Relaxed structures: R-3m Bi2Te2S(0001) on P63/mmc MoSe2(0001)

4 cells of Bi2Te2S(0001) on 7 of MoSe2(0001), with [11-20] along [5-4-10]; the film is strained by +2.8% and +2.8% in the plane and −3.8% along its normal. The learned potential PET-MAD placed the film on the substrate, for up to three pairs of terminations. DFT then relaxed up to 6 Å on each side of the interface, with the rest of the substrate held and the rest of the film rigid, and the same atoms of each slab alone.

The interface (24 Bi, 28 Mo, 12 S, 56 Se and 24 Te atoms), relaxed in r2SCAN+rVV10:
144
Lattice="-1.655 8.5995 0 -6.6199 -5.733 0 0 0 67.2" pbc="T T F"
Se -6.615 -1.911 7.119
Se -3.305 -1.911 7.119
Se -4.96 0.955 7.119
Se -1.65 0.955 7.119
Se -6.615 3.822 7.119
Se -3.305 3.822 7.119
Se -1.65 6.688 7.119
Mo -6.617 -3.823 8.773
Mo -4.962 -0.956 8.773
Mo -1.652 -0.956 8.773
Mo -6.617 1.91 8.773
Mo -3.307 1.91 8.773
Mo -4.962 4.777 8.773
Mo -1.652 4.777 8.773
Se -6.617 -1.912 10.422
Se -3.307 -1.912 10.422
Se -4.962 0.954 10.422
Se -1.653 0.954 10.422
Se -6.617 3.821 10.422
Se -3.308 3.821 10.422
Se -1.653 6.687 10.422
Se -6.62 -3.822 13.707
Se -4.965 -0.955 13.707
Se -1.655 -0.956 13.707
Se -6.62 1.911 13.707
Se -3.31 1.911 13.707
Se -4.965 4.777 13.707
Se -1.655 4.777 13.707
Mo -6.62 -1.911 15.366
Mo -3.31 -1.911 15.366
Mo -4.965 0.956 15.366
Mo -1.655 0.955 15.366
Mo -6.62 3.822 15.366
Mo -3.31 3.822 15.366
Mo -1.655 6.689 15.366
Se -6.62 -3.822 17.025
Se -4.965 -0.955 17.025
Se -1.655 -0.956 17.025
Se -6.62 1.911 17.025
Se -3.31 1.911 17.025
Se -4.965 4.777 17.025
Se -1.655 4.777 17.025
Se -6.62 -1.911 20.27
Se -3.31 -1.911 20.27
Se -4.965 0.956 20.27
Se -1.655 0.955 20.27
Se -6.62 3.822 20.27
Se -3.31 3.822 20.27
Se -1.655 6.689 20.27
Mo -6.62 -3.822 21.929
Mo -4.965 -0.955 21.929
Mo -1.655 -0.956 21.929
Mo -6.62 1.911 21.929
Mo -3.31 1.911 21.929
Mo -4.965 4.777 21.929
Mo -1.655 4.777 21.929
Se -6.62 -1.911 23.588
Se -3.31 -1.911 23.588
Se -4.965 0.956 23.588
Se -1.655 0.955 23.588
Se -6.62 3.822 23.588
Se -3.31 3.822 23.588
Se -1.655 6.689 23.588
Se -6.619 -3.843 26.831
Se -4.965 -0.968 26.832
Se -1.649 -0.97 26.842
Se -6.62 1.89 26.84
Se -3.308 1.895 26.843
Se -4.959 4.763 26.834
Se -1.659 4.764 26.839
Mo -6.621 -1.931 28.484
Mo -3.31 -1.925 28.49
Mo -4.965 0.938 28.497
Mo -1.652 0.938 28.498
Mo -6.615 3.804 28.488
Mo -3.309 3.805 28.499
Mo -1.654 6.67 28.504
Se -6.607 -3.84 30.137
Se -4.975 -0.977 30.137
Se -4.965 4.773 30.144
Se -1.657 -0.97 30.16
Se -6.616 1.898 30.158
Se -3.309 1.893 30.16
Se -1.651 4.753 30.155
Te -4.093 -0.703 33.695
Te -0.836 2.155 33.698
Te -4.936 3.561 33.685
Te -1.633 6.459 33.665
Bi -6.599 -1.179 35.4
Bi -3.289 1.681 35.428
Bi -7.425 3.107 35.399
Bi -4.107 5.977 35.399
S -4.942 -3.098 37.073
S -1.625 -0.256 37.08
S -5.797 1.196 37.082
S -2.444 4.075 37.081
Bi -4.114 -0.706 38.759
Bi -0.804 2.16 38.759
Bi -4.942 3.593 38.759
Bi -1.632 6.46 38.759
Te -6.595 -1.184 40.475
Te -3.286 1.683 40.475
Te -7.423 3.116 40.475
Te -4.113 5.983 40.475
Te -4.934 -3.088 43.5
Te -1.624 -0.222 43.5
Te -5.762 1.212 43.5
Te -2.452 4.078 43.5
Bi -4.108 -0.701 45.214
Bi -0.798 2.165 45.214
Bi -4.936 3.598 45.214
Bi -1.625 6.465 45.214
S -6.591 -1.179 46.89
S -3.281 1.687 46.89
S -7.418 3.12 46.89
S -4.108 5.987 46.89
Bi -4.942 -3.095 48.567
Bi -1.632 -0.228 48.567
Bi -5.769 1.205 48.567
Bi -2.459 4.071 48.567
Te -4.113 -0.706 50.282
Te -0.803 2.161 50.282
Te -4.941 3.594 50.282
Te -1.631 6.46 50.282
Te -6.589 -1.177 53.307
Te -3.279 1.689 53.307
Te -7.417 3.123 53.307
Te -4.107 5.989 53.307
Bi -4.936 -3.09 55.022
Bi -1.625 -0.224 55.022
Bi -5.763 1.21 55.022
Bi -2.453 4.076 55.022
S -4.102 -0.698 56.689
S -0.792 2.169 56.689
S -4.929 3.602 56.689
S -1.619 6.469 56.689
Bi -6.592 -1.178 58.382
Bi -3.282 1.689 58.382
Bi -7.419 3.122 58.382
Bi -4.109 5.989 58.382
Te -4.934 -3.091 60.092
Te -1.624 -0.224 60.092
Te -5.762 1.209 60.092
Te -2.452 4.076 60.092

The strained slab of R-3m Bi2Te2S(0001) alone (24 Bi, 12 S and 24 Te atoms), relaxed in r2SCAN+rVV10:
60
Lattice="-1.655 8.5995 0 -6.6199 -5.733 0 0 0 40.32" pbc="T T F"
Te -4.119 -0.723 6.952
Te -0.809 2.144 6.955
Te -4.947 3.577 6.954
Te -1.637 6.443 6.955
Bi -6.598 -1.192 8.671
Bi -3.289 1.675 8.669
Bi -7.426 3.109 8.671
Bi -4.117 5.976 8.67
S -4.946 -3.113 10.349
S -1.638 -0.246 10.348
S -5.774 1.186 10.348
S -2.466 4.053 10.348
Bi -4.119 -0.719 12.031
Bi -0.81 2.148 12.031
Bi -4.947 3.581 12.031
Bi -1.637 6.447 12.031
Te -6.601 -1.196 13.747
Te -3.291 1.67 13.747
Te -7.428 3.104 13.747
Te -4.119 5.97 13.747
Te -4.939 -3.101 16.772
Te -1.629 -0.234 16.772
Te -5.767 1.199 16.772
Te -2.457 4.066 16.772
Bi -4.113 -0.714 18.486
Bi -0.803 2.153 18.486
Bi -4.941 3.586 18.486
Bi -1.631 6.452 18.486
S -6.596 -1.192 20.162
S -3.286 1.675 20.162
S -7.424 3.108 20.162
S -4.114 5.974 20.162
Bi -4.947 -3.107 21.839
Bi -1.637 -0.241 21.839
Bi -5.774 1.192 21.839
Bi -2.465 4.059 21.839
Te -4.119 -0.718 23.554
Te -0.808 2.148 23.554
Te -4.946 3.581 23.554
Te -1.636 6.448 23.554
Te -6.594 -1.19 26.579
Te -3.284 1.677 26.579
Te -7.422 3.11 26.579
Te -4.112 5.977 26.579
Bi -4.941 -3.103 28.294
Bi -1.631 -0.236 28.294
Bi -5.768 1.197 28.294
Bi -2.458 4.064 28.294
S -4.107 -0.71 29.961
S -0.797 2.156 29.961
S -4.935 3.589 29.961
S -1.625 6.456 29.961
Bi -6.597 -1.19 31.654
Bi -3.287 1.676 31.654
Bi -7.425 3.11 31.654
Bi -4.115 5.976 31.654
Te -4.94 -3.103 33.364
Te -1.63 -0.237 33.364
Te -5.767 1.197 33.364
Te -2.457 4.063 33.364
